Relaxed point defects in TiPd2Ni (Cmcm)

Each is one defect in a periodic cell, named by the atoms that it adds and removes. Nearby atoms may have rearranged, and its site needn't be the most stable one. Unless it was free, the lattice is the bulk crystal's, which may come from another functional.

One Ni vacancy (Ni11Pd24Ti12), relaxed in r2SCAN:
47
Lattice="0 9.2991 0 -8.0988 -4.6495 0 2.6996 4.6495 8.7568" pbc="T T T"
Pd -6.751 -2.315 0.014
Pd -8.088 0.001 0.027
Pd -6.743 2.309 0.011
Pd -4.068 2.306 0.021
Ti -8.093 4.647 0.013
Pd -4.047 6.973 0.013
Pd -5.411 -1.495 2.188
Ni -3.944 0.776 2.188
Ni -1.321 0.809 2.188
Ti -5.424 3.148 2.187
Pd -2.701 3.119 2.187
Ti -0.025 3.108 2.19
Ni -6.738 5.437 2.188
Ni -4.085 5.416 2.188
Ni -1.411 5.453 2.188
Ti -2.704 7.761 2.187
Pd 0 7.762 2.189
Ti -5.388 -0.015 4.43
Pd -6.739 2.302 4.359
Pd -4.064 2.309 4.357
Pd -1.356 2.33 4.385
Pd 1.345 2.333 4.363
Pd -5.404 4.646 4.392
Ti -2.703 4.648 4.36
Pd 0.005 4.649 4.36
Pd -4.05 6.975 4.364
Pd -1.339 6.964 4.375
Pd -2.687 9.295 4.384
Ti 0.008 9.291 4.383
Ni -4.058 8.508 6.549
Pd -5.397 1.535 6.572
Ti -2.702 1.566 6.566
Ni -4.052 3.857 6.573
Ni -1.359 3.86 6.581
Ni 1.353 3.86 6.556
Ti -5.406 6.208 6.569
Pd -2.705 6.182 6.561
Ti -0.003 6.222 6.565
Ni -1.345 8.499 6.571
Ni 1.345 8.509 6.57
Pd 0 10.829 6.567
Ti -2.687 4.634 8.701
Pd 0.011 4.645 8.744
Pd -2.706 9.296 8.738
Pd 1.346 6.978 8.753
Ti -0.001 9.293 8.755
Pd 1.362 11.616 8.756
